Relaxed structures: P-3m1 CaO2H2(0001) on F-43m GaN(110)

5 cells of CaO2H2(0001) on 4 of GaN(110), with [1-100] along [1-10]; the film is strained by +2.8% and +0.7% in the plane and −1.4% along its normal. The learned potential PET-MAD placed the film on the substrate, for up to three pairs of terminations. DFT then relaxed up to 6 Å on each side of the interface, with the rest of the substrate held and the rest of the film rigid, and the same atoms of each slab alone.

The interface (20 Ca, 48 Ga, 40 H, 48 N and 40 O atoms), relaxed in r2SCAN+rVV10:
196
Lattice="-6.359 0 0 -3.1795 -8.993 0 0 0 50.4" pbc="T T F"
N -6.356 -5.631 6.934
N -3.177 -5.631 6.934
N -6.356 -1.135 6.934
N -3.177 -1.135 6.934
Ga -7.947 -6.527 7.162
Ga -4.767 -6.527 7.162
Ga -4.767 -2.031 7.162
Ga -1.588 -2.031 7.162
Ga -6.357 -8.978 8.491
Ga -3.178 -8.978 8.491
N -7.947 -7.877 8.531
N -4.768 -7.877 8.531
Ga -6.357 -4.481 8.491
Ga -3.178 -4.481 8.491
N -4.768 -3.381 8.531
N -1.588 -3.381 8.531
Ga -7.948 -6.735 10.143
Ga -4.768 -6.735 10.143
N -6.358 -5.611 10.116
N -3.179 -5.611 10.116
Ga -4.768 -2.239 10.143
Ga -1.589 -2.239 10.143
N -6.358 -1.115 10.116
N -3.179 -1.115 10.116
N -7.949 -7.869 11.709
N -4.769 -7.869 11.709
Ga -6.359 -4.497 11.709
Ga -3.18 -4.497 11.709
N -4.769 -3.372 11.709
N -1.59 -3.372 11.709
Ga -3.179 0 11.709
Ga 0 0 11.709
Ga -7.949 -6.745 13.299
Ga -4.769 -6.745 13.299
N -6.359 -5.621 13.299
N -3.179 -5.621 13.299
Ga -4.769 -2.248 13.299
Ga -1.59 -2.248 13.299
N -6.359 -1.124 13.299
N -3.179 -1.124 13.299
N -7.949 -7.869 14.889
N -4.769 -7.869 14.889
Ga -6.359 -4.497 14.889
Ga -3.18 -4.497 14.889
N -4.769 -3.372 14.889
N -1.59 -3.372 14.889
Ga -3.179 0 14.889
Ga 0 0 14.889
Ga -7.949 -6.745 16.478
Ga -4.769 -6.745 16.478
N -6.359 -5.621 16.478
N -3.179 -5.621 16.478
Ga -4.769 -2.248 16.478
Ga -1.59 -2.248 16.478
N -6.359 -1.124 16.478
N -3.179 -1.124 16.478
N -7.949 -7.869 18.068
N -4.769 -7.869 18.068
Ga -6.359 -4.497 18.068
Ga -3.18 -4.497 18.068
N -4.769 -3.372 18.068
N -1.59 -3.372 18.068
Ga -3.179 0 18.068
Ga 0 0 18.068
N -6.356 -1.131 19.649
Ga -7.948 -6.744 19.66
Ga -4.771 -6.743 19.651
N -6.36 -5.621 19.654
N -3.18 -5.622 19.651
Ga -4.767 -2.256 19.668
Ga -1.593 -2.247 19.65
N -3.184 -1.126 19.652
Ga -3.179 -8.989 21.213
N -4.772 -7.874 21.224
Ga -6.364 -4.486 21.234
Ga -3.178 -4.491 21.233
N -1.591 -3.362 21.228
Ga -3.182 -0.005 21.238
N -7.949 -7.865 21.259
N -4.771 -3.372 21.262
Ga -4.781 -6.725 22.819
N -6.361 -5.619 22.823
N -3.185 -5.626 22.82
Ga -1.592 -2.249 22.844
N -6.344 -1.138 22.826
N -3.194 -1.142 22.828
Ga -7.945 -6.717 22.855
Ga -4.767 -2.274 22.904
Ga -3.168 -8.793 24.17
Ga -6.369 -8.908 24.309
N -4.79 -7.891 24.332
Ga -6.342 -4.411 24.345
Ga -3.195 -4.378 24.311
N -1.591 -3.385 24.363
N -7.941 -7.828 24.508
N -4.775 -3.357 24.508
H -6.797 -6.422 25.412
H -2.748 -6.273 25.569
H -0.997 -2.621 25.635
H -2.708 -1.669 25.742
H -4.263 -7.973 25.828
O -6.435 -5.662 25.915
O -3.077 -5.425 25.927
O -3.253 -0.906 26.018
O -6.981 -2.381 26.545
O -3.729 -8.204 26.659
Ca -4.811 -2.57 26.939
Ca -7.929 -8.063 27.185
Ca -7.809 -4.382 27.376
Ca -4.634 -6.265 27.454
Ca -1.503 -0.839 27.869
O -2.85 -2.77 28.337
O -5.657 -4.391 28.379
O -5.972 -7.929 28.475
O -2.444 -6.213 28.511
O -5.556 -0.845 28.464
H -3.128 -2.97 29.24
H -5.344 -4.167 29.263
H -6.17 -7.699 29.393
H -8.553 -6.413 29.421
H -5.244 -0.946 29.37
H -3.423 -8.061 29.947
H -6.646 -2.671 29.945
H -3.457 -0.769 29.947
H -6.588 -5.909 30.001
H -3.346 -4.754 30.007
O -3.508 -8.033 30.906
O -6.688 -6.234 30.906
O -3.508 -4.436 30.906
O -6.688 -2.637 30.906
O -3.508 -0.838 30.906
Ca -7.757 -8.032 32.029
Ca -4.577 -6.234 32.029
Ca -7.757 -4.435 32.029
Ca -4.577 -2.636 32.029
Ca -1.398 -0.838 32.029
O -5.646 -8.034 33.151
O -2.466 -6.236 33.151
O -5.646 -4.437 33.151
O -2.467 -2.639 33.151
O -5.646 -0.84 33.151
H -5.643 -8.035 34.118
H -2.464 -6.236 34.118
H -5.643 -4.438 34.118
H -2.464 -2.639 34.118
H -5.643 -0.84 34.118
H -3.512 -8.032 34.601
H -6.691 -6.234 34.601
H -3.512 -4.435 34.601
H -6.691 -2.636 34.601
H -3.512 -0.838 34.601
O -3.508 -8.033 35.568
O -6.688 -6.234 35.568
O -3.508 -4.436 35.568
O -6.688 -2.637 35.568
O -3.508 -0.838 35.568
Ca -7.757 -8.032 36.691
Ca -4.577 -6.234 36.691
Ca -7.757 -4.435 36.691
Ca -4.577 -2.636 36.691
Ca -1.398 -0.838 36.691
O -5.646 -8.034 37.812
O -2.466 -6.236 37.812
O -5.646 -4.437 37.812
O -2.467 -2.639 37.812
O -5.646 -0.84 37.812
H -5.646 -8.034 38.774
H -2.467 -6.235 38.774
H -5.646 -4.437 38.774
H -2.467 -2.638 38.774
H -5.646 -0.84 38.774
H -3.517 -8.032 39.323
H -6.696 -6.234 39.323
H -3.517 -4.435 39.323
H -6.696 -2.636 39.323
H -3.517 -0.838 39.323
O -3.509 -8.028 40.284
O -6.689 -6.23 40.284
O -3.509 -4.431 40.284
O -6.689 -2.632 40.284
O -3.509 -0.834 40.284
Ca -7.76 -8.028 41.404
Ca -4.58 -6.229 41.404
Ca -7.76 -4.431 41.404
Ca -4.58 -2.632 41.404
Ca -1.401 -0.833 41.404
O -5.654 -8.03 42.515
O -2.475 -6.231 42.515
O -5.654 -4.433 42.515
O -2.475 -2.634 42.515
O -5.654 -0.836 42.515
H -5.644 -8.03 43.473
H -2.464 -6.232 43.473
H -5.644 -4.433 43.473
H -2.464 -2.635 43.473
H -5.644 -0.836 43.473

The strained slab of P-3m1 CaO2H2(0001) alone (20 Ca, 40 H and 40 O atoms), relaxed in r2SCAN+rVV10:
100
Lattice="-6.359 0 0 -3.1795 -8.993 0 0 0 32" pbc="T T F"
H -3.489 -8.037 6.882
H -6.668 -6.239 6.882
H -3.489 -4.44 6.882
H -6.668 -2.641 6.882
H -3.489 -0.843 6.882
O -3.488 -8.033 7.841
O -6.667 -6.234 7.841
O -3.488 -4.435 7.841
O -6.667 -2.637 7.841
O -3.488 -0.838 7.841
Ca -7.739 -8.033 8.951
Ca -4.56 -6.235 8.952
Ca -7.739 -4.436 8.951
Ca -4.559 -2.637 8.951
Ca -1.38 -0.839 8.951
O -5.63 -8.033 10.072
O -2.451 -6.234 10.072
O -5.63 -4.436 10.072
O -2.451 -2.637 10.072
O -5.63 -0.838 10.072
H -5.628 -8.038 11.036
H -2.449 -6.239 11.036
H -5.628 -4.44 11.036
H -2.449 -2.642 11.036
H -5.628 -0.843 11.036
H -3.509 -8.044 11.583
H -6.688 -6.245 11.583
H -3.509 -4.446 11.583
H -6.689 -2.648 11.583
H -3.509 -0.849 11.583
O -3.511 -8.042 12.546
O -6.691 -6.244 12.546
O -3.511 -4.445 12.546
O -6.691 -2.646 12.546
O -3.511 -0.848 12.546
Ca -7.76 -8.042 13.669
Ca -4.58 -6.243 13.669
Ca -7.76 -4.444 13.669
Ca -4.58 -2.646 13.669
Ca -1.401 -0.847 13.669
O -5.649 -8.044 14.791
O -2.469 -6.245 14.791
O -5.649 -4.447 14.791
O -2.469 -2.648 14.791
O -5.649 -0.85 14.791
H -5.646 -8.044 15.758
H -2.466 -6.246 15.758
H -5.646 -4.447 15.758
H -2.466 -2.649 15.758
H -5.646 -0.85 15.758
H -3.514 -8.042 16.241
H -6.694 -6.243 16.241
H -3.514 -4.445 16.241
H -6.694 -2.646 16.241
H -3.515 -0.847 16.241
O -3.511 -8.042 17.208
O -6.691 -6.244 17.208
O -3.511 -4.445 17.208
O -6.691 -2.646 17.208
O -3.511 -0.848 17.208
Ca -7.76 -8.042 18.331
Ca -4.58 -6.243 18.331
Ca -7.76 -4.444 18.331
Ca -4.58 -2.646 18.331
Ca -1.401 -0.847 18.331
O -5.649 -8.044 19.453
O -2.469 -6.245 19.453
O -5.649 -4.447 19.453
O -2.469 -2.648 19.453
O -5.649 -0.85 19.453
H -5.649 -8.043 20.415
H -2.469 -6.245 20.415
H -5.649 -4.446 20.415
H -2.469 -2.648 20.415
H -5.649 -0.849 20.415
H -3.52 -8.042 20.963
H -6.699 -6.243 20.963
H -3.52 -4.444 20.963
H -6.699 -2.646 20.963
H -3.52 -0.847 20.963
O -3.512 -8.038 21.924
O -6.692 -6.239 21.924
O -3.512 -4.441 21.924
O -6.692 -2.642 21.924
O -3.512 -0.843 21.924
Ca -7.763 -8.037 23.045
Ca -4.583 -6.239 23.045
Ca -7.763 -4.44 23.045
Ca -4.583 -2.641 23.045
Ca -1.403 -0.843 23.045
O -5.657 -8.04 24.155
O -2.477 -6.241 24.155
O -5.657 -4.442 24.155
O -2.477 -2.644 24.155
O -5.657 -0.845 24.155
H -5.647 -8.04 25.113
H -2.467 -6.241 25.113
H -5.647 -4.443 25.113
H -2.467 -2.644 25.113
H -5.647 -0.846 25.113
